Crystal record: Ta4AlGa (Cmmm)

Ta4AlGa was modelled from V2Ga (I4/mmm; itself a constructed crystal) by replacing 50% of the Ga by Al in an ordered pattern, then replacing V by Ta.

How was it computed?
Structure relaxed by r2SCAN in the program VASP. Relaxed separately: the machine-learned potential PET-OMat-S, LAK (VASP) and LDA (GPAW).

Computing times, on virtual CPUs of a shared AMD EPYC server
Method | k-points | One run
r2SCAN (VASP) | 10×10×9 | not given
LDA (GPAW) | 10×10×9 | 2.7 min on 4 CPUs
LAK (VASP) | 10×10×9 | not given
OFR2 (VASP) | 10×10×9 | not given
PET-OMat-S | n/a | under 1 s on 1 CPU
One run is the wall time to compute the 6-atom cell from scratch, at fixed geometry with those k-points, plus any analysis of its bands, orbitals and charges, which differs between methods.

Optical values are for the mean permittivity over polarisations, from direct transitions, broadened by 0.1 eV or more, and lack excitons, local fields and phonons. They have a k-mesh of their own (16×16×14), which can leave them a few per cent off. Free electrons have Gaussian fillings of 0.2 eV here, and an assumed damping of 0.1 eV. In tests on known metals, the reflectance of orange or red light was typically 5 points off, but up to 30 in coloured ones such as copper and gold. In tests on known crystals, the index and extinction at 193 nm were typically 0.1 off, and at times 0.6.

Where are the atoms?
data_Ta4AlGa
_symmetry_space_group_name_H-M 'Cmmm'
_symmetry_Int_Tables_number 65
_cell_length_a 4.839
_cell_length_b 8.804
_cell_length_c 4.836
_cell_angle_alpha 90
_cell_angle_beta 90
_cell_angle_gamma 90
loop_
_atom_site_label
_atom_site_fract_x
_atom_site_fract_y
_atom_site_fract_z
Ta1 0 0.1674 0.5
Ta2 0 0.3347 0
Ga1 0 0 0
Al1 0 0.5 0.5

What is known of its stability?
At 0 K, PET-OMat-S finds no imaginary vibration in a supercell of 48 atoms.

What does the calculation predict?
Formation energy (eV/atom): r2SCAN gives −0.147, PET-OMat-S gives −0.130, LAK gives −0.159, LDA gives −0.120
Volume per atom (Å³): r2SCAN gives 17.17, PET-OMat-S gives 17.44, LAK gives 17.78, LDA gives 16.49
Reflectance at 589 nm (%): r2SCAN gives 52.5, LAK gives 52.2
Refractive index at 589 nm: r2SCAN gives 3.61, LAK gives 3.57
Extinction coefficient at 193 nm: r2SCAN gives 2.47, LAK gives 2.42
Bulk modulus (GPa): PET-OMat-S gives 169

It has no band gap in r2SCAN, and the states at the Fermi level are mainly Ta d.